Relaxed structures from a DFT study of the Σ3 (111)[1-10] symmetric tilt grain boundary in diamond-cubic C

They can include metastable forms and reference structures, such as a clean host or a free molecule. Learned potentials proposed many of the starting structures, and made any amorphous part.

One form of the boundary (C20), relaxed in r2SCAN:
{"group": "P6_3/mmc", "cell": {"a": 2.517, "c": 20.609}, "sites": [["C", "4e", 0, 0, 0.1122], ["C", "4e", 0, 0, 0.1869], ["C", "4f", "1/3", "2/3", 0.212], ["C", "4f", "1/3", "2/3", 0.5125], ["C", "4f", "1/3", "2/3", 0.5872]]}

The cleaved cell (C20, net moment 2 μB), relaxed in r2SCAN:
20
Lattice="2.5173 0 0 1.2587 2.1801 0 0 0 33.6092" pbc="T T F"
C 1.886 0.367 7.357
C 3.145 1.093 7.714
C 3.145 1.093 9.352
C 1.886 1.82 9.846
C 1.886 1.82 11.398
C 1.886 0.367 11.909
C 1.886 0.367 13.451
C 3.145 1.093 13.965
C 3.145 1.093 15.505
C 1.886 1.82 16.022
C 1.886 1.82 17.587
C 3.145 1.093 18.104
C 3.145 1.093 19.645
C 1.886 0.367 20.158
C 1.886 0.367 21.7
C 1.886 1.82 22.212
C 1.886 1.82 23.763
C 3.145 1.093 24.258
C 3.145 1.093 25.895
C 1.886 0.367 26.252

The cleaved cell (C20, net moment 2 μB), relaxed in r2SCAN:
20
Lattice="2.5173 0 0 1.2587 2.1801 0 0 0 33.6092" pbc="T T F"
C 3.138 1.097 6.689
C 1.88 1.824 7.045
C 1.88 1.824 8.684
C 1.88 0.37 9.178
C 1.88 0.37 10.73
C 3.138 1.097 11.241
C 3.138 1.097 12.783
C 1.88 1.824 13.299
C 1.88 1.824 14.865
C 3.138 1.097 15.382
C 3.138 1.097 16.922
C 1.88 0.37 17.436
C 1.88 0.37 18.978
C 1.88 1.824 19.49
C 1.88 1.824 21.041
C 3.138 1.097 21.536
C 3.138 1.097 23.174
C 1.88 0.37 23.532
C 1.948 0.331 26.918
C 0.689 1.058 26.921
